Relaxed structures from a DFT study of the Al-terminated θ-CuAl2(110) / 14.7 O atoms per nm² / Al2-terminated θ-CuAl2(110) junction

They can include metastable forms and reference structures, such as a clean host or a free molecule. Learned potentials proposed many of the starting structures, and made any amorphous part.

The stack (Al68Cu37O9), relaxed in r2SCAN under constraints:
114
Lattice="8.3567 0 0 -4.0469 7.3115 0 0 0 38" pbc="T T F"
Al 3.536 1.273 6.5
Al -0.599 3.71 6.5
Al 3.624 6.147 6.5
Cu 1.425 0.054 7.27
Cu -0.642 1.273 7.27
Cu 5.647 2.491 7.27
Cu 3.58 3.71 7.27
Cu 1.512 4.929 7.27
Cu -0.555 6.147 7.27
Al 5.603 0.054 8.041
Al 1.469 2.491 8.041
Al -2.666 4.929 8.041
Al 0 0 9.392
Al 2.85 0.109 9.392
Al 4.222 2.437 9.392
Al -1.285 2.546 9.392
Al 0.088 4.874 9.392
Al 2.937 4.983 9.392
Al 5.603 0.054 10.744
Al 1.469 2.491 10.744
Al -2.666 4.929 10.744
Cu 1.43 0.063 11.484
Cu -0.64 1.28 11.498
Cu 5.646 2.481 11.487
Cu 3.586 3.709 11.485
Cu 1.514 4.928 11.491
Cu -0.557 6.157 11.474
Al -0.601 3.712 12.221
Al 3.624 6.153 12.199
Al 3.533 1.277 12.287
Al 0.847 6.214 13.548
Al 0.785 1.278 13.59
Al 6.333 1.282 13.62
Al 2.195 3.689 13.566
Al 5.014 3.744 13.579
Al -1.958 6.081 13.559
Al -0.572 3.638 14.917
Al 3.632 6.21 14.871
Al 3.578 1.3 15.067
Cu 1.445 0 15.72
Cu 5.616 0.054 15.725
Cu 1.492 2.486 15.688
Cu 3.585 3.772 15.7
Cu -0.532 6.119 15.704
Cu -0.602 1.248 15.793
Cu 5.723 2.515 15.824
Al -2.643 4.907 16.039
Al 1.513 4.936 15.982
Al -3.703 6.993 17.881
Al -0.761 6.8 18.043
Al 7.141 2.131 18.055
Al 3.12 4.265 18.1
O 4.576 5.277 18.539
O 7.32 0.424 18.739
O 1.794 0.305 18.767
O 0.328 2.768 18.83
O 4.622 0.313 18.921
O 3.147 2.714 18.969
O -0.965 5.241 18.976
O 1.847 5.153 19.121
O 5.889 2.879 19.179
Al 1.681 1.862 19.648
Al -2.519 4.643 19.704
Al 2.046 6.854 19.703
Al 4.509 1.886 19.803
Al 0.359 4.309 19.772
Al 7.252 1.77 21.724
Al 3.124 4.228 21.705
Al -1.046 6.647 21.724
Cu 5.153 0.561 21.922
Cu 3.068 1.756 21.916
Cu 1.015 2.992 21.884
Cu -1.042 4.21 21.978
Cu 5.226 5.395 21.969
Cu 3.14 6.642 22.021
Al 0.94 0.54 22.817
Al 1.04 5.434 22.847
Al 5.182 2.982 22.864
Al 3.737 0.516 24.135
Al -0.371 2.948 24.138
Al 2.426 2.993 24.12
Al 3.822 5.357 24.148
Al -1.697 5.452 24.143
Al 6.561 0.594 24.152
Al 0.979 0.549 25.475
Al 5.2 2.971 25.508
Al 1.063 5.414 25.504
Cu 5.155 0.539 26.222
Cu 3.088 1.758 26.222
Cu 1.021 2.976 26.222
Cu -1.046 4.195 26.222
Cu 5.243 5.414 26.222
Cu 3.176 6.632 26.222
Al 7.267 1.758 26.992
Al 3.132 4.195 26.992
Al -1.003 6.632 26.992
Al 1.663 1.704 28.344
Al 4.513 1.812 28.344
Al 5.886 4.141 28.344
Al 0.378 4.249 28.344
Al 1.751 6.578 28.344
Al 4.601 6.687 28.344
Al 7.267 1.758 29.695
Al 3.132 4.195 29.695
Al -1.003 6.632 29.695
Cu 5.155 0.539 30.466
Cu 3.088 1.758 30.466
Cu 1.021 2.976 30.466
Cu -1.046 4.195 30.466
Cu 5.243 5.414 30.466
Cu 3.176 6.632 30.466
Al 0.977 0.539 31.236
Al 5.199 2.976 31.236
Al 1.065 5.414 31.236

The stack (Al68Cu37O9), relaxed in r2SCAN under constraints:
114
Lattice="8.3567 0 0 -4.0469 7.3115 0 0 0 38" pbc="T T F"
Al 3.536 1.273 6.5
Al -0.599 3.71 6.5
Al 3.624 6.147 6.5
Cu 1.425 0.054 7.27
Cu -0.642 1.273 7.27
Cu 5.647 2.491 7.27
Cu 3.58 3.71 7.27
Cu 1.512 4.929 7.27
Cu -0.555 6.147 7.27
Al 5.603 0.054 8.041
Al 1.469 2.491 8.041
Al -2.666 4.929 8.041
Al 0 0 9.392
Al 2.85 0.109 9.392
Al 4.222 2.437 9.392
Al -1.285 2.546 9.392
Al 0.088 4.874 9.392
Al 2.937 4.983 9.392
Al 5.603 0.054 10.744
Al 1.469 2.491 10.744
Al -2.666 4.929 10.744
Cu 1.423 0.05 11.474
Cu -0.648 1.27 11.483
Cu 5.645 2.496 11.5
Cu 3.584 3.713 11.477
Cu 1.512 4.933 11.478
Cu -0.561 6.145 11.497
Al 3.536 1.272 12.245
Al -0.596 3.706 12.233
Al 3.631 6.143 12.241
Al 0.779 1.295 13.542
Al 2.184 3.668 13.539
Al 6.321 1.274 13.592
Al 4.983 3.745 13.613
Al -1.987 6.109 13.6
Al 0.844 6.161 13.573
Al -0.664 3.742 14.948
Al 3.638 1.213 14.955
Al 3.63 6.143 14.958
Cu 1.458 0.061 15.721
Cu -0.626 1.292 15.721
Cu 3.588 3.666 15.741
Cu 1.504 4.908 15.677
Cu 5.648 0.023 15.761
Cu 5.683 2.493 15.801
Cu -0.548 6.11 15.76
Al 1.459 2.502 15.878
Al -2.705 4.943 16.247
Al 1.248 0.803 18.038
Al 6.644 1.196 18.007
Al 1.117 5.898 17.955
Al 2.887 3.474 18.073
O 1.346 2.565 18.559
O 5.294 0.223 18.736
O 2.584 5.108 18.742
O 8.061 0.265 18.756
O -0.094 4.999 18.95
O 2.572 0.139 19.057
O 6.821 2.636 19.106
O 5.301 5.105 19.057
O 4.033 2.664 19.206
Al 0.095 3.328 19.641
Al -1.508 5.775 19.667
Al 3.803 6.056 19.662
Al 4.017 0.96 19.785
Al 5.434 3.5 19.937
Al 6.805 1.933 21.775
Al 2.605 4.388 21.766
Cu -1.548 4.43 21.908
Cu 0.529 3.178 22.05
Cu 4.718 5.636 22.033
Al -1.479 6.892 22.028
Cu 4.68 0.777 22.114
Cu 2.689 6.825 22.07
Cu 2.614 1.991 22.222
Al 0.463 0.768 22.961
Al 4.717 3.217 22.951
Al 0.613 5.603 22.977
Al -0.883 3.176 24.219
Al 3.272 0.699 24.315
Al 6.091 0.8 24.258
Al 1.908 3.244 24.274
Al -2.225 5.601 24.251
Al 3.333 5.596 24.253
Al 0.481 0.752 25.614
Al 4.71 3.2 25.613
Al 0.584 5.619 25.606
Cu 4.664 0.752 26.348
Cu 2.597 1.971 26.348
Cu 0.53 3.189 26.348
Cu -1.538 4.408 26.348
Cu 4.752 5.627 26.348
Cu 2.685 6.845 26.348
Al 6.775 1.971 27.118
Al 2.641 4.408 27.118
Al -1.494 6.845 27.118
Al 1.172 1.916 28.469
Al 4.022 2.025 28.469
Al 5.394 4.354 28.469
Al -0.113 4.462 28.469
Al 1.26 6.791 28.469
Al 4.109 6.899 28.469
Al 6.775 1.971 29.821
Al 2.641 4.408 29.821
Al -1.494 6.845 29.821
Cu 4.664 0.752 30.591
Cu 2.597 1.971 30.591
Cu 0.53 3.189 30.591
Cu -1.538 4.408 30.591
Cu 4.752 5.627 30.591
Cu 2.684 6.845 30.591
Al 0.486 0.752 31.361
Al 4.708 3.189 31.361
Al 0.573 5.627 31.361

The stack (Al68Cu37O9), relaxed in r2SCAN under constraints:
114
Lattice="8.3567 0 0 -4.0469 7.3115 0 0 0 38" pbc="T T F"
Al 3.536 1.273 6.5
Al -0.599 3.71 6.5
Al 3.624 6.147 6.5
Cu 1.425 0.054 7.27
Cu -0.642 1.273 7.27
Cu 5.647 2.491 7.27
Cu 3.58 3.71 7.27
Cu 1.512 4.929 7.27
Cu -0.555 6.147 7.27
Al 5.603 0.054 8.041
Al 1.469 2.491 8.041
Al -2.666 4.929 8.041
Al 0 0 9.392
Al 2.85 0.109 9.392
Al 4.222 2.437 9.392
Al -1.285 2.546 9.392
Al 0.088 4.874 9.392
Al 2.937 4.983 9.392
Al 5.603 0.054 10.744
Al 1.469 2.491 10.744
Al -2.666 4.929 10.744
Cu 1.426 0.051 11.469
Cu -0.645 1.272 11.491
Cu 5.647 2.496 11.498
Cu 3.586 3.713 11.471
Cu 1.513 4.931 11.486
Cu -0.559 6.146 11.496
Al 3.536 1.275 12.25
Al -0.609 3.716 12.262
Al 3.642 6.138 12.255
Al 0.798 1.29 13.537
Al 2.203 3.664 13.535
Al 6.325 1.283 13.588
Al 4.992 3.75 13.617
Al -1.983 6.107 13.605
Al 0.841 6.159 13.571
Al 3.649 1.213 14.966
Al -0.723 3.785 15.039
Al 3.705 6.105 15.034
Cu 1.511 4.905 15.648
Cu 1.468 0.04 15.724
Cu 5.674 0.015 15.721
Cu -0.612 1.301 15.682
Cu 3.616 3.679 15.741
Cu 5.685 2.501 15.811
Cu -0.553 6.115 15.776
Al 1.464 2.509 15.851
Al -2.711 4.934 16.667
Al 6.691 1.209 17.94
Al 1.177 5.901 17.9
Al 1.293 0.811 18.014
Al 2.925 3.494 18.048
O 1.401 2.57 18.537
O 5.586 4.972 18.564
O 5.377 0.214 18.719
O 8.104 0.271 18.713
O 2.649 5.133 18.716
O 0.007 5.003 18.929
O 2.638 0.148 18.999
O 6.891 2.587 19.109
O 4.093 2.667 19.145
Al -1.473 5.763 19.523
Al 0.153 3.334 19.618
Al 4.076 0.967 19.744
Al 5.49 3.572 19.771
Al 3.562 6.254 19.773
Al 6.881 1.844 21.639
Al 2.68 4.299 21.737
Cu -1.462 4.355 21.775
Cu 4.82 5.523 21.762
Al -1.403 6.822 21.944
Cu 0.596 3.096 22
Cu 4.757 0.705 22.052
Cu 2.765 6.749 22.056
Cu 2.69 1.909 22.155
Al 0.533 0.683 22.884
Al 4.82 3.135 22.857
Al 0.671 5.527 22.901
Al -0.798 3.084 24.144
Al -2.147 5.498 24.142
Al 3.352 0.604 24.243
Al 6.184 0.724 24.186
Al 2.003 3.174 24.206
Al 3.435 5.519 24.163
Al 0.578 0.669 25.53
Al 4.811 3.118 25.527
Al 0.673 5.539 25.53
Cu 4.76 0.672 26.265
Cu 2.692 1.89 26.265
Cu 0.625 3.109 26.265
Cu -1.442 4.328 26.265
Cu 4.847 5.546 26.265
Cu 2.78 6.765 26.265
Al 6.871 1.89 27.036
Al 2.736 4.328 27.036
Al -1.398 6.765 27.036
Al 1.267 1.836 28.387
Al 4.117 1.945 28.387
Al 5.49 4.273 28.387
Al -0.017 4.382 28.387
Al 1.355 6.71 28.387
Al 4.205 6.819 28.387
Al 6.871 1.89 29.739
Al 2.736 4.328 29.739
Al -1.398 6.765 29.739
Cu 4.76 0.672 30.509
Cu 2.692 1.89 30.509
Cu 0.625 3.109 30.509
Cu -1.442 4.328 30.509
Cu 4.847 5.546 30.509
Cu 2.78 6.765 30.509
Al 0.581 0.672 31.279
Al 4.803 3.109 31.279
Al 0.669 5.546 31.279

The stack (Al68Cu37O9), relaxed in r2SCAN under constraints:
114
Lattice="8.3567 0 0 -4.0469 7.3115 0 0 0 38" pbc="T T F"
Al 3.536 1.273 6.5
Al -0.599 3.71 6.5
Al 3.624 6.147 6.5
Cu 1.425 0.054 7.27
Cu -0.642 1.273 7.27
Cu 5.647 2.491 7.27
Cu 3.58 3.71 7.27
Cu 1.512 4.929 7.27
Cu -0.555 6.147 7.27
Al 5.603 0.054 8.041
Al 1.469 2.491 8.041
Al -2.666 4.929 8.041
Al 0 0 9.392
Al 2.85 0.109 9.392
Al 4.222 2.437 9.392
Al -1.285 2.546 9.392
Al 0.088 4.874 9.392
Al 2.937 4.983 9.392
Al 5.603 0.054 10.744
Al 1.469 2.491 10.744
Al -2.666 4.929 10.744
Cu 1.43 0.056 11.469
Cu -0.634 1.276 11.502
Cu 5.645 2.485 11.481
Cu 3.579 3.704 11.452
Cu 1.503 4.929 11.51
Cu -0.557 6.152 11.481
Al 3.536 1.274 12.244
Al 3.636 6.132 12.202
Al -0.613 3.719 12.277
Al 0.788 1.291 13.585
Al 6.343 1.284 13.579
Al 2.198 3.69 13.558
Al 4.998 3.78 13.565
Al -1.946 6.07 13.586
Al 0.829 6.162 13.602
Al 3.66 6.18 14.904
Al 3.559 1.243 15.023
Al -0.578 3.699 15.051
Cu 3.574 3.734 15.626
Cu -2.598 7.31 15.638
Cu 5.647 0.099 15.673
Cu 1.517 2.531 15.737
Cu 5.677 2.516 15.714
Cu -0.522 6.048 15.735
Cu -0.595 1.28 15.796
Al 5.548 4.903 16.402
Al 1.635 5.129 16.403
Al 1.154 0.967 17.863
Al 6.627 1.134 18.042
Al 2.789 3.378 17.96
Al -1.062 5.935 18.069
O -2.621 5.025 18.238
O 2.336 5.089 18.167
O 1.295 2.607 18.632
O 2.614 0.257 18.705
O 8.124 0.343 18.834
O 5.311 0.27 18.939
O 6.8 2.688 18.972
O 4.04 2.766 19.085
O -0.037 5.079 19.267
Al 5.471 3.793 19.529
Al 1.563 5.908 19.572
Al 3.862 1.065 19.738
Al -0.011 3.294 19.677
Al -3.968 7.194 20.526
Al 2.371 3.68 21.631
Al -1.707 6.117 21.673
Al 6.508 1.259 21.821
Cu 4.549 4.918 21.762
Cu 2.466 6.119 21.827
Cu 2.339 1.22 21.929
Cu 0.281 2.42 21.94
Cu 4.409 0.052 21.996
Cu -1.781 3.692 21.952
Al 4.424 2.514 22.814
Al 0.33 4.911 22.841
Al 0.281 0.04 23.113
Al 3.004 0.001 24.143
Al 5.809 0.061 24.14
Al -1.14 2.453 24.145
Al 1.692 2.534 24.118
Al -2.453 4.93 24.109
Al 3.09 4.9 24.073
Al 4.439 2.488 25.487
Al 0.298 4.927 25.475
Al 0.225 0.039 25.659
Cu 4.401 0.044 26.219
Cu 2.334 1.263 26.219
Cu 0.267 2.481 26.219
Cu -1.801 3.7 26.219
Cu 4.489 4.919 26.219
Cu 2.422 6.137 26.219
Al 6.512 1.263 26.989
Al 2.378 3.7 26.989
Al -1.757 6.137 26.989
Al 0.909 1.209 28.341
Al 3.759 1.317 28.341
Al 5.131 3.646 28.341
Al -0.376 3.754 28.341
Al 0.997 6.083 28.341
Al 3.846 6.192 28.341
Al 6.512 1.263 29.692
Al 2.378 3.7 29.692
Al -1.757 6.137 29.692
Cu 4.401 0.044 30.463
Cu 2.334 1.263 30.463
Cu 0.267 2.481 30.463
Cu -1.801 3.7 30.463
Cu 4.489 4.919 30.463
Cu 2.422 6.137 30.463
Al 0.223 0.044 31.233
Al 4.445 2.481 31.233
Al 0.311 4.919 31.233

The stack (Al66Cu36O9), relaxed in r2SCAN under constraints:
111
Lattice="8.3567 0 0 -4.0469 7.3115 0 0 0 38" pbc="T T F"
Al 3.536 1.273 6.5
Al -0.599 3.71 6.5
Al 3.624 6.147 6.5
Cu 1.425 0.054 7.27
Cu -0.642 1.273 7.27
Cu 5.647 2.491 7.27
Cu 3.58 3.71 7.27
Cu 1.512 4.929 7.27
Cu -0.555 6.147 7.27
Al 5.603 0.054 8.041
Al 1.469 2.491 8.041
Al -2.666 4.929 8.041
Al 0 0 9.392
Al 2.85 0.109 9.392
Al 4.222 2.437 9.392
Al -1.285 2.546 9.392
Al 0.088 4.874 9.392
Al 2.937 4.983 9.392
Al 5.603 0.054 10.744
Al 1.469 2.491 10.744
Al -2.666 4.929 10.744
Cu 1.43 0.055 11.491
Cu -0.642 1.276 11.49
Cu 5.639 2.489 11.49
Cu 3.574 3.708 11.49
Cu 1.511 4.941 11.487
Cu -0.556 6.15 11.494
Al -0.595 3.71 12.224
Al 3.629 6.151 12.226
Al 3.531 1.265 12.27
Al 6.274 1.212 13.576
Al 0.76 1.3 13.621
Al 2.109 3.647 13.563
Al 4.982 3.762 13.607
Al -1.983 6.103 13.603
Al 0.851 6.179 13.639
Al -0.629 3.662 14.972
Al 3.589 6.068 14.961
Al 3.581 1.195 15.07
Cu 3.514 3.62 15.632
Cu 1.394 0.016 15.701
Cu 7.645 1.178 15.678
Cu 5.652 2.503 15.669
Cu 1.488 4.849 15.707
Cu -0.591 6.081 15.715
Al 0.031 4.751 17.81
Al 4.277 7.2 17.818
Al 6.668 2.27 17.898
Al 2.864 4.503 17.87
Al -1.272 7.247 17.891
O -0.122 3.069 18.42
O 4.246 5.505 18.441
O 6.902 0.63 18.638
O -1.347 5.569 18.642
O 1.332 0.672 18.723
O 1.479 5.418 18.669
O 4.192 0.611 18.758
O 2.731 3.046 18.93
O 5.498 3.083 19.046
Al 1.141 2.307 19.483
Al 5.588 4.847 19.482
Al 1.561 7.004 19.487
Al 4.09 2.141 19.712
Al 6.778 1.828 21.524
Al 2.597 4.277 21.487
Al -1.527 6.689 21.533
Cu 4.659 0.627 21.754
Cu 2.584 1.818 21.818
Cu 0.513 3.007 21.804
Cu 4.732 5.451 21.783
Cu 2.636 6.687 21.831
Cu -1.564 4.26 21.904
Al 0.538 5.469 22.646
Al 0.456 0.571 22.665
Al 4.681 3.048 22.685
Al 3.247 0.585 23.987
Al 6.05 0.642 23.983
Al -0.884 2.987 24
Al 1.933 3.075 23.976
Al 3.313 5.443 23.983
Al -2.217 5.541 23.996
Al 0.469 0.618 25.329
Al 4.687 3.049 25.348
Al 0.557 5.497 25.323
Cu 4.648 0.617 26.071
Cu 2.581 1.835 26.071
Cu 0.514 3.054 26.071
Cu -1.553 4.273 26.071
Cu 4.736 5.491 26.071
Cu 2.669 6.71 26.071
Al 6.76 1.835 26.841
Al 2.625 4.273 26.841
Al -1.51 6.71 26.841
Al 1.156 1.781 28.193
Al 4.006 1.89 28.193
Al 5.379 4.218 28.193
Al -0.129 4.327 28.193
Al 1.244 6.655 28.193
Al 4.094 6.764 28.193
Al 6.76 1.835 29.544
Al 2.625 4.273 29.544
Al -1.51 6.71 29.544
Cu 4.648 0.617 30.315
Cu 2.581 1.835 30.315
Cu 0.514 3.054 30.315
Cu -1.553 4.273 30.315
Cu 4.736 5.491 30.315
Cu 2.669 6.71 30.315
Al 0.47 0.617 31.085
Al 4.692 3.054 31.085
Al 0.558 5.491 31.085

The stack (Al70Cu38O9), relaxed in r2SCAN under constraints:
117
Lattice="8.3567 0 0 -4.0469 7.3115 0 0 0 38" pbc="T T F"
Al 3.536 1.273 6.5
Al -0.599 3.71 6.5
Al 3.624 6.147 6.5
Cu 1.425 0.054 7.27
Cu -0.642 1.273 7.27
Cu 5.647 2.491 7.27
Cu 3.58 3.71 7.27
Cu 1.512 4.929 7.27
Cu -0.555 6.147 7.27
Al 5.603 0.054 8.041
Al 1.469 2.491 8.041
Al -2.666 4.929 8.041
Al 0 0 9.392
Al 2.85 0.109 9.392
Al 4.222 2.437 9.392
Al -1.285 2.546 9.392
Al 0.088 4.874 9.392
Al 2.937 4.983 9.392
Al 5.603 0.054 10.744
Al 1.469 2.491 10.744
Al -2.666 4.929 10.744
Cu 1.433 0.043 11.492
Cu -0.631 1.276 11.526
Cu 5.659 2.493 11.505
Cu 3.586 3.714 11.49
Cu 1.512 4.921 11.535
Cu -0.546 6.138 11.51
Al 3.54 1.277 12.08
Al 3.632 6.146 12.133
Al -0.611 3.707 12.236
Al 0.776 1.297 13.627
Al 2.212 3.696 13.643
Al 5.065 3.738 13.64
Al -1.932 6.077 13.648
Al 6.379 1.313 13.671
Al 0.91 6.186 13.655
Al 3.518 1.285 14.642
Al 3.709 6.105 14.707
Al -0.502 3.811 14.855
Cu 1.466 0.028 15.727
Cu 3.659 3.688 15.745
Cu 5.673 0.126 15.83
Cu 1.536 2.484 15.849
Cu -0.474 6.158 15.806
Cu 1.626 4.956 15.88
Al 5.665 2.526 16.209
Cu -2.574 4.932 16.216
Al -0.493 1.23 16.333
Al 3.494 1.006 17.124
Al 3.768 5.95 17.246
Cu -0.519 3.617 17.293
Al 1.472 4.641 18.296
Al -2.301 4.766 18.66
Al 2.719 1.872 19.316
Al 2.635 6.967 19.342
Al -0.263 2.457 19.409
O 2.467 3.657 19.485
O 1.149 5.987 19.565
O 1.077 1.294 19.823
O 6.666 1.37 19.817
O 5.136 3.773 19.895
O -1.739 6.044 19.858
O 3.852 1.455 20.644
O 3.802 6.212 20.573
O -0.346 3.738 20.682
Al 3.609 4.36 20.686
Al -0.19 5.581 20.703
Al 5.476 2.263 20.815
Al -2.897 7.081 20.785
Al 3.548 1.231 22.464
Al -0.529 3.595 22.514
Al 3.654 6.181 22.731
Cu 1.482 0.033 23.136
Cu 3.647 3.728 23.057
Cu 1.569 4.913 23.114
Cu -0.487 6.096 23.068
Cu 5.708 2.454 23.178
Cu -0.587 1.251 23.261
Al 5.6 0.046 23.889
Al 1.554 2.481 23.863
Al -2.568 4.887 23.893
Al 2.928 0.06 25.236
Al 4.279 2.422 25.241
Al -1.233 2.544 25.299
Al 0.175 4.881 25.254
Al 3.005 4.922 25.267
Al -3.938 7.267 25.307
Al 5.694 0.019 26.606
Al 1.56 2.465 26.589
Al -2.572 4.898 26.601
Cu 1.516 0.025 27.362
Cu -0.551 1.244 27.362
Cu 5.738 2.462 27.362
Cu 3.671 3.681 27.362
Cu 1.604 4.899 27.362
Cu -0.464 6.118 27.362
Al 3.627 1.244 28.132
Al -0.507 3.681 28.132
Al 3.715 6.118 28.132
Al 6.381 1.189 29.484
Al 0.874 1.298 29.484
Al 2.246 3.626 29.484
Al 5.096 3.735 29.484
Al -1.888 6.064 29.484
Al 0.961 6.172 29.484
Al 3.627 1.244 30.835
Al -0.507 3.681 30.835
Al 3.715 6.118 30.835
Cu 1.516 0.025 31.605
Cu -0.551 1.244 31.605
Cu 5.738 2.462 31.605
Cu 3.671 3.681 31.605
Cu 1.604 4.899 31.605
Cu -0.464 6.118 31.605
Al 5.694 0.025 32.376
Al 1.56 2.462 32.376
Al -2.575 4.899 32.376

One of the parted halves (Al38Cu19O9), relaxed in r2SCAN with the first 21 atoms held:
66
Lattice="8.3567 0 0 -4.0469 7.3115 0 0 0 38" pbc="T T F"
Al 3.536 1.273 6.5
Al -0.599 3.71 6.5
Al 3.624 6.147 6.5
Cu 1.425 0.054 7.27
Cu -0.642 1.273 7.27
Cu 5.647 2.491 7.27
Cu 3.58 3.71 7.27
Cu 1.512 4.929 7.27
Cu -0.555 6.147 7.27
Al 5.603 0.054 8.041
Al 1.469 2.491 8.041
Al -2.666 4.929 8.041
Al 0 0 9.392
Al 2.85 0.109 9.392
Al 4.222 2.437 9.392
Al -1.285 2.546 9.392
Al 0.088 4.874 9.392
Al 2.937 4.983 9.392
Al 5.603 0.054 10.744
Al 1.469 2.491 10.744
Al -2.666 4.929 10.744
Cu 1.416 0.044 11.513
Cu -0.646 1.264 11.485
Cu 5.647 2.5 11.48
Cu 3.586 3.719 11.516
Cu 1.519 4.936 11.485
Cu -0.561 6.146 11.483
Al 3.541 1.271 12.201
Al -0.597 3.704 12.156
Al 3.623 6.147 12.294
Al 0.892 6.236 13.541
Al 0.768 1.286 13.586
Al 6.326 1.27 13.587
Al 2.178 3.667 13.571
Al 4.964 3.728 13.611
Al -1.967 6.152 13.611
Al -0.627 3.757 14.78
Al 3.593 1.256 14.852
Al 3.668 6.146 14.997
Cu 1.536 4.954 15.611
Cu -0.615 1.283 15.733
Cu 5.688 2.516 15.729
Cu -0.507 6.165 15.673
Cu -2.622 4.904 15.76
Al 1.483 2.463 15.932
Cu 3.59 3.665 15.946
Cu 1.457 0.007 15.958
Al 5.568 0.174 16.221
Al -0.558 3.096 17.624
Al 0.997 5.541 17.848
Al 3.831 5.72 17.847
Al -1.754 5.802 18.017
Al 5.121 3.183 18.079
O 5.183 0.027 18.172
Al 1.049 0.875 18.209
Al 2.389 3.175 18.266
O -0.41 4.725 18.506
O 5.204 4.882 18.648
O 2.417 4.922 18.715
O 6.592 2.405 18.795
O 3.908 7.279 18.859
O 3.801 2.42 19.048
O -1.624 7.266 19.107
Al 6.468 0.734 19.382
Al 3.954 0.716 19.5
O 5.266 0.567 20.599

One of the parted halves (Al30Cu19), relaxed in r2SCAN with the first 21 atoms held:
49
Lattice="8.3567 0 0 -4.0469 7.3115 0 0 0 38" pbc="T T F"
Al 3.536 1.273 6.5
Al -0.599 3.71 6.5
Al 3.624 6.147 6.5
Cu 1.425 0.054 7.27
Cu -0.642 1.273 7.27
Cu 5.647 2.491 7.27
Cu 3.58 3.71 7.27
Cu 1.512 4.929 7.27
Cu -0.555 6.147 7.27
Al 5.603 0.054 8.041
Al 1.469 2.491 8.041
Al -2.666 4.929 8.041
Al 0 0 9.392
Al 2.85 0.109 9.392
Al 4.222 2.437 9.392
Al -1.285 2.546 9.392
Al 0.088 4.874 9.392
Al 2.937 4.983 9.392
Al 5.603 0.054 10.744
Al 1.469 2.491 10.744
Al -2.666 4.929 10.744
Cu 1.423 0.053 11.504
Cu -0.652 1.246 11.48
Cu 5.629 2.472 11.499
Cu 3.58 3.712 11.504
Cu 1.531 4.951 11.48
Cu -0.546 6.173 11.5
Al -0.594 3.707 12.048
Al 3.52 1.282 12.3
Al 3.628 6.145 12.32
Al 6.315 1.206 13.605
Al 0.761 1.313 13.593
Al 2.155 3.68 13.592
Al 4.977 3.706 13.605
Al -1.944 6.142 13.606
Al 0.891 6.184 13.606
Al -0.574 3.693 14.595
Al 3.542 1.266 15.056
Al 3.687 6.107 15.104
Cu 1.452 0.074 15.705
Cu 3.573 3.673 15.703
Cu -2.61 4.892 15.739
Cu -0.616 1.322 15.767
Cu 5.687 2.484 15.759
Cu 1.48 4.878 15.765
Cu -0.532 6.11 15.761
Al 5.628 0.037 16.139
Al 1.463 2.492 16.274
Al -0.766 3.799 17.133

One of the parted halves (Al38Cu18O9), relaxed in r2SCAN with the first 27 atoms held:
65
Lattice="8.3567 0 0 -4.0469 7.3115 0 0 0 38" pbc="T T F"
Cu 4.462 0.604 26.228
Cu 2.395 1.822 26.228
Cu 0.328 3.041 26.228
Cu -1.739 4.26 26.228
Cu 4.55 5.478 26.228
Cu 2.483 6.697 26.228
Al 0.284 0.604 26.998
Al 4.506 3.041 26.998
Al 0.372 5.478 26.998
Al 3.038 0.55 28.35
Al 5.887 0.658 28.35
Al -1.097 2.987 28.35
Al 1.753 3.095 28.35
Al 3.125 5.424 28.35
Al -2.382 5.533 28.35
Al 0.284 0.604 29.701
Al 4.506 3.041 29.701
Al 0.372 5.478 29.701
Cu 4.462 0.604 30.472
Cu 2.395 1.822 30.472
Cu 0.328 3.041 30.472
Cu -1.739 4.26 30.472
Cu 4.55 5.478 30.472
Cu 2.483 6.697 30.472
Al 6.573 1.822 31.242
Al 2.439 4.26 31.242
Al -1.696 6.697 31.242
O 6.873 0.082 17.104
Al -0.173 0.321 18.211
Al 5.697 0.238 18.361
O 1.351 1.207 18.513
O 4.195 1.182 18.519
O 5.855 3.619 18.922
O 2.768 3.724 18.95
O 4.403 6.022 18.942
Al 4.284 2.827 19.19
O 6.975 1.121 19.341
O 1.449 6.067 19.335
O -1.156 6.142 19.446
Al 2.764 0.567 19.5
Al 1.333 2.774 19.547
Al -2.605 5.21 19.813
Al 2.982 5.321 19.857
Al -1.383 2.715 20.09
Al 0.215 5.699 20.708
Cu 2.355 1.761 21.694
Cu 0.33 3.21 21.69
Al 0.214 0.627 21.78
Al 4.482 3.034 21.774
Cu 4.458 5.473 21.966
Cu 4.409 0.542 22.051
Cu -1.753 4.32 22.06
Cu 2.418 6.696 22.114
Al 2.27 4.297 22.738
Al -1.671 6.674 22.809
Al 6.537 1.851 22.893
Al 1.008 1.842 24.088
Al 3.76 1.847 24.114
Al -0.352 4.269 24.113
Al 5.181 4.211 24.156
Al 1.028 6.606 24.174
Al 3.933 6.749 24.175
Al 2.433 4.25 25.444
Al 6.573 1.838 25.522
Al -1.689 6.698 25.502
